Relaxed crystal structures

Ta4HgSe2 (I4/mmm), relaxed in r2SCAN+rVV10:
{"group": "I4/mmm", "cell": {"a": 3.36, "c": 24.994}, "sites": [["Hg", "2a", 0, 0, 0], ["Se", "4e", 0, 0, 0.3945], ["Ta", "4e", 0, 0, 0.1542], ["Ta", "4e", 0, 0, 0.2806]]}

Ta4HgSe (Pmma), relaxed in r2SCAN+rVV10:
{"group": "Pmma", "cell": {"a": 4.72, "b": 4.866, "c": 9.795}, "sites": [["Hg", "2e", 0.25, 0, 0.0809], ["Se", "2f", 0.25, 0.5, 0.8529], ["Ta", "2e", 0.25, 0, 0.7474], ["Ta", "2f", 0.25, 0.5, 0.267], ["Ta", "2e", 0.25, 0, 0.414], ["Ta", "2f", 0.25, 0.5, 0.5735]]}

Ta4HgSe (P4mm), relaxed in r2SCAN+rVV10:
{"group": "P4mm", "cell": {"a": 3.323, "c": 10.366}, "sites": [["Hg", "1a", 0, 0, 0], ["Ta", "1b", 0.5, 0.5, 0.1731], ["Ta", "1a", 0, 0, 0.3232], ["Ta", "1b", 0.5, 0.5, 0.4743], ["Ta", "1a", 0, 0, 0.6379], ["Se", "1b", 0.5, 0.5, 0.7542]]}

Ta7HgTeSe (P4/nmm), relaxed in r2SCAN+rVV10:
{"group": "P4/nmm", "origin": 1, "cell": {"a": 4.762, "c": 18.029}, "sites": [["Hg", "2a", 0, 0, 0], ["Te", "2c", 0, 0.5, 0.1471], ["Se", "2c", 0, 0.5, 0.8321], ["Ta", "4f", 0, 0, 0.2342], ["Ta", "2c", 0, 0.5, 0.322], ["Ta", "2c", 0, 0.5, 0.676], ["Ta", "4f", 0, 0, 0.4098], ["Ta", "2c", 0, 0.5, 0.5006]]}

Ta14HgTe2Se2 (P-4m2), relaxed in r2SCAN+rVV10:
{"group": "P-4m2", "cell": {"a": 4.761, "c": 17.723}, "sites": [["Hg", "1a", 0, 0, 0], ["Te", "2g", 0, 0.5, 0.1397], ["Se", "2g", 0, 0.5, 0.8375], ["Ta", "2e", 0, 0, 0.2302], ["Ta", "2f", 0.5, 0.5, 0.2292], ["Ta", "2g", 0, 0.5, 0.3187], ["Ta", "2g", 0, 0.5, 0.6791], ["Ta", "2e", 0, 0, 0.4083], ["Ta", "2f", 0.5, 0.5, 0.4085], ["Ta", "2g", 0, 0.5, 0.5006]]}

Ta14HgTe2Se2 (P-4m2), relaxed in r2SCAN:
{"group": "P-4m2", "cell": {"a": 4.778, "c": 18.294}, "sites": [["Hg", "1a", 0, 0, 0], ["Te", "2g", 0, 0.5, 0.1504], ["Se", "2g", 0, 0.5, 0.8271], ["Ta", "2e", 0, 0, 0.2379], ["Ta", "2f", 0.5, 0.5, 0.2373], ["Ta", "2g", 0, 0.5, 0.3238], ["Ta", "2g", 0, 0.5, 0.6738], ["Ta", "2e", 0, 0, 0.4111], ["Ta", "2f", 0.5, 0.5, 0.4112], ["Ta", "2g", 0, 0.5, 0.5007]]}

Ta28HgTe4Se4 (P-42m), relaxed in r2SCAN+rVV10:
{"group": "P-42m", "cell": {"a": 6.737, "c": 17.048}, "sites": [["Hg", "1a", 0, 0, 0], ["Te", "4n", 0.2525, 0.2525, 0.1252], ["Se", "4n", 0.2497, 0.2497, 0.8504], ["Ta", "2g", 0, 0, 0.2189], ["Ta", "2h", 0.5, 0.5, 0.2201], ["Ta", "4m", 0, 0.5, 0.2188], ["Ta", "4n", 0.2502, 0.2502, 0.3116], ["Ta", "4n", 0.2497, 0.2497, 0.686], ["Ta", "2g", 0, 0, 0.4047], ["Ta", "2h", 0.5, 0.5, 0.4049], ["Ta", "4m", 0, 0.5, 0.4049], ["Ta", "4n", 0.2499, 0.2499, 0.5006]]}

W7HgTeSe (P4/nmm), relaxed in r2SCAN+rVV10:
{"group": "P4/nmm", "origin": 1, "cell": {"a": 4.493, "c": 18.541}, "sites": [["Hg", "2a", 0, 0, 0], ["Te", "2c", 0, 0.5, 0.1521], ["Se", "2c", 0, 0.5, 0.8263], ["W", "4f", 0, 0, 0.2454], ["W", "2c", 0, 0.5, 0.3314], ["W", "2c", 0, 0.5, 0.6671], ["W", "4f", 0, 0, 0.4152], ["W", "2c", 0, 0.5, 0.4997]]}

Ta28HgTe4Se4 (I4/mmm), relaxed in r2SCAN+rVV10:
{"group": "I4/mmm", "cell": {"a": 3.368, "c": 128.323}, "sites": [["Hg", "2a", 0, 0, 0], ["Se", "4e", 0, 0, 0.4792], ["Ta", "4e", 0, 0, 0.0304], ["Ta", "4e", 0, 0, 0.4569], ["Ta", "4e", 0, 0, 0.0553], ["Ta", "4e", 0, 0, 0.432], ["Ta", "4e", 0, 0, 0.0807], ["Ta", "4e", 0, 0, 0.4071], ["Ta", "4e", 0, 0, 0.1055], ["Se", "4e", 0, 0, 0.3849], ["Te", "4e", 0, 0, 0.1387], ["Ta", "4e", 0, 0, 0.3491], ["Ta", "4e", 0, 0, 0.163], ["Ta", "4e", 0, 0, 0.3247], ["Ta", "4e", 0, 0, 0.1879], ["Ta", "4e", 0, 0, 0.2995], ["Ta", "4e", 0, 0, 0.2128], ["Ta", "4e", 0, 0, 0.2751], ["Te", "4e", 0, 0, 0.2372]]}

Ta28HgTe4Se4 (P4mm), relaxed in r2SCAN+rVV10:
{"group": "P4mm", "cell": {"a": 6.748, "c": 16.895}, "sites": [["Hg", "1a", 0, 0, -0.0017], ["Te", "4d", 0.2505, 0.2505, 0.1383], ["Ta", "1a", 0, 0, 0.2309], ["Ta", "1b", 0.5, 0.5, 0.2316], ["Ta", "2c", 0.5, 0, 0.2302], ["Ta", "4d", 0.25, 0.25, 0.3229], ["Ta", "1a", 0, 0, 0.4159], ["Ta", "1b", 0.5, 0.5, 0.4161], ["Ta", "2c", 0.5, 0, 0.4161], ["Ta", "4d", 0.2498, 0.2498, 0.5114], ["Ta", "1a", 0, 0, 0.6079], ["Ta", "1b", 0.5, 0.5, 0.6072], ["Ta", "2c", 0.5, 0, 0.6076], ["Ta", "4d", 0.2498, 0.2498, 0.7002], ["Ta", "1a", 0, 0, 0.7976], ["Ta", "1b", 0.5, 0.5, 0.7944], ["Ta", "2c", 0.5, 0, 0.796], ["Se", "4d", 0.2522, 0.2522, 0.8688]]}

Ta28HgTe4Se4 (Cmcm), relaxed in r2SCAN+rVV10:
{"group": "Cmcm", "cell": {"a": 4.764, "b": 129.662, "c": 4.762}, "sites": [["Hg", "4c", 0, 0.25, 0.25], ["Te", "4c", 0, 0.0111, 0.25], ["Se", "4c", 0, 0.4859, 0.25], ["Ta", "4c", 0, 0.9767, 0.25], ["Ta", "4c", 0, 0.5232, 0.25], ["Ta", "4c", 0, 0.0354, 0.25], ["Ta", "4c", 0, 0.4643, 0.25], ["Ta", "4c", 0, 0.9523, 0.25], ["Ta", "4c", 0, 0.5477, 0.25], ["Ta", "4c", 0, 0.0603, 0.25], ["Ta", "4c", 0, 0.4399, 0.25], ["Ta", "4c", 0, 0.9273, 0.25], ["Ta", "4c", 0, 0.5727, 0.25], ["Ta", "4c", 0, 0.0847, 0.25], ["Ta", "4c", 0, 0.415, 0.25], ["Ta", "4c", 0, 0.9029, 0.25], ["Ta", "4c", 0, 0.5972, 0.25], ["Se", "4c", 0, 0.1063, 0.25], ["Te", "4c", 0, 0.3907, 0.25], ["Te", "4c", 0, 0.8686, 0.25], ["Se", "4c", 0, 0.6344, 0.25], ["Ta", "4c", 0, 0.1435, 0.25], ["Ta", "4c", 0, 0.3564, 0.25], ["Ta", "4c", 0, 0.8443, 0.25], ["Ta", "4c", 0, 0.656, 0.25], ["Ta", "4c", 0, 0.168, 0.25], ["Ta", "4c", 0, 0.332, 0.25], ["Ta", "4c", 0, 0.8194, 0.25], ["Ta", "4c", 0, 0.6804, 0.25], ["Ta", "4c", 0, 0.193, 0.25], ["Ta", "4c", 0, 0.307, 0.25], ["Ta", "4c", 0, 0.795, 0.25], ["Ta", "4c", 0, 0.7053, 0.25], ["Ta", "4c", 0, 0.2175, 0.25], ["Ta", "4c", 0, 0.2825, 0.25], ["Se", "4c", 0, 0.7733, 0.25], ["Te", "4c", 0, 0.7296, 0.25]]}
